Relaxed structures: In0.4375Al0.5625As0.75Sb0.25/In0.4375Al0.5625As0.25Sb0.75 on InAs(001)

Each layer is strained to the substrate's lattice, and an alloy is one quasirandom cell.

Bulk In0.4375Al0.5625As0.75Sb0.25, strained in its (001) plane (9 Al, 12 As, 7 In and 4 Sb atoms), relaxed in r2SCAN+rVV10:
32
Lattice="8.6069 0 0 0 8.6069 0 0 0 11.6517" pbc="T T T"
In 8.481 4.218 0.745
Al 8.57 0.079 0.829
In 4.433 4.241 0.792
Al 4.336 0.071 0.862
As 2.141 8.57 2.127
As 6.461 0.053 2.245
Sb 2.13 4.372 2.319
As 6.483 4.268 2.446
Al 6.535 6.512 3.606
Al 6.456 2.108 3.722
Al 2.054 6.628 3.661
In 2.169 2.026 3.794
As 8.586 6.594 5.03
As 8.487 2.035 5.127
Sb 4.307 6.478 5.096
As 4.438 2.129 5.198
Al 8.563 0.002 6.499
In 8.581 4.32 6.48
Al 4.343 0.084 6.568
Al 4.335 4.213 6.564
As 2.137 0.049 7.764
As 2.237 4.237 7.893
As 6.466 8.542 7.862
As 6.372 4.343 7.994
Al 6.436 6.496 9.239
In 2.174 6.487 9.279
In 6.45 2.073 9.447
In 2.154 2.091 9.465
Sb 4.419 6.569 10.909
Sb 8.497 6.553 10.87
As 4.317 2.029 11.016
As 8.591 2.025 10.978

Bulk In0.4375Al0.5625As0.25Sb0.75, strained in its (001) plane (9 Al, 4 As, 7 In and 12 Sb atoms), relaxed in r2SCAN+rVV10:
32
Lattice="8.6069 0 0 0 8.6069 0 0 0 12.6194" pbc="T T T"
In 4.309 4.24 0.64
Al 4.211 0.054 0.736
In 0.001 4.35 0.742
In 0.1 8.559 0.835
As 2.293 8.534 2.308
Sb 6.342 8.539 2.336
Sb 2.186 4.381 2.411
Sb 6.43 4.381 2.446
In 2.197 2.035 3.892
Al 2.213 6.596 3.864
Al 6.412 6.5 4.016
In 6.424 2.12 4.055
Sb 0.049 6.577 5.456
Sb 4.26 6.477 5.568
Sb 0.067 2.045 5.653
Sb 4.241 2.15 5.759
In 0.083 4.353 7.193
Al 4.191 4.363 7.198
Al 0.106 8.564 7.226
Al 4.202 8.562 7.206
As 2.169 8.509 8.614
Sb 6.44 0.001 8.665
As 2.258 4.391 8.706
Sb 6.339 4.284 8.78
Al 2.197 6.474 10.039
In 2.246 2.119 10.141
Al 6.426 6.494 10.234
Al 6.309 2.085 10.324
Sb 0.062 6.48 11.603
Sb 8.55 2.125 11.732
Sb 4.25 6.568 11.715
As 4.327 2.016 11.818

A superlattice of the two layers (26 Al, 23 As, 22 In and 25 Sb atoms), relaxed in r2SCAN:
96
Lattice="8.6069 0 0 0 8.6069 0 0 0 36.4066" pbc="T T T"
In 8.517 4.348 0.712
In 4.421 4.379 0.856
Al 8.591 8.561 0.918
Al 4.334 8.55 0.957
As 2.147 8.499 2.218
As 6.473 8.586 2.303
As 6.521 4.307 2.441
Sb 2.115 4.402 2.371
Al 6.469 2.109 3.706
Al 6.552 6.486 3.687
In 2.169 2.022 3.794
Al 2.052 6.603 3.775
As 8.487 2.03 5.131
As 8.584 6.583 5.115
As 4.448 2.128 5.188
Sb 4.322 6.463 5.16
Al 8.562 0.012 6.531
In 8.58 4.295 6.518
Al 4.351 0.093 6.584
Al 4.342 4.193 6.588
As 2.143 0.057 7.781
As 2.245 4.228 7.91
As 6.467 8.553 7.883
As 6.369 4.333 8.017
Al 6.435 6.496 9.242
In 2.176 6.483 9.288
In 2.155 2.094 9.481
In 6.45 2.076 9.466
Sb 8.492 6.54 10.873
Sb 4.424 6.571 10.913
As 4.318 2.028 11.019
As 8.59 2.042 10.984
In 4.443 4.237 12.436
In 8.47 4.218 12.431
Al 4.337 0.077 12.509
Al 8.567 0.084 12.452
As 2.124 8.575 13.739
As 6.476 0.064 13.87
Sb 2.15 4.367 13.962
As 6.457 4.253 14.128
Al 6.531 6.534 15.219
Al 2.052 6.64 15.26
In 2.152 2.015 15.421
Al 6.448 2.074 15.399
As 8.587 6.547 16.595
Sb 4.302 6.606 16.682
As 4.402 1.997 16.848
As 8.495 2.098 16.785
In 8.577 4.373 18.114
In 4.332 4.261 18.203
In 0.015 8.566 18.316
Al 4.25 0.05 18.352
As 2.234 8.531 19.784
Sb 2.124 4.397 19.854
Sb 6.481 4.401 19.947
Sb 6.353 8.536 19.932
In 2.161 2.05 21.346
Al 2.179 6.595 21.338
In 6.447 2.155 21.571
Al 6.43 6.48 21.553
Sb 4.238 6.47 23.035
Sb 0.057 6.576 22.974
Sb 0.08 2.052 23.162
Sb 4.219 2.16 23.208
In 0.086 4.355 24.691
Al 4.182 4.359 24.66
Al 0.107 8.569 24.721
Al 4.196 8.569 24.659
Sb 6.428 0.004 26.134
As 2.177 8.513 26.084
Sb 6.327 4.283 26.244
As 2.267 4.389 26.173
Al 2.202 6.469 27.488
In 2.248 2.127 27.597
Al 6.418 6.49 27.697
Al 6.302 2.092 27.789
Sb 0.07 6.462 29.043
Sb 8.556 2.146 29.179
Sb 4.237 6.56 29.168
As 4.317 2.027 29.274
In 4.298 4.242 30.725
Al 4.189 0.055 30.782
In 0.021 4.355 30.834
In 0.135 8.56 30.857
Sb 6.357 8.53 32.29
As 2.291 8.542 32.38
Sb 2.196 4.382 32.532
Sb 6.43 4.38 32.508
In 2.2 2.021 34.005
In 6.43 2.065 34.033
Al 6.428 6.547 34.001
Al 2.214 6.621 33.958
Sb 0.008 6.623 35.492
Sb 4.326 6.596 35.582
Sb 0.01 1.999 35.694
Sb 4.313 2.044 35.8
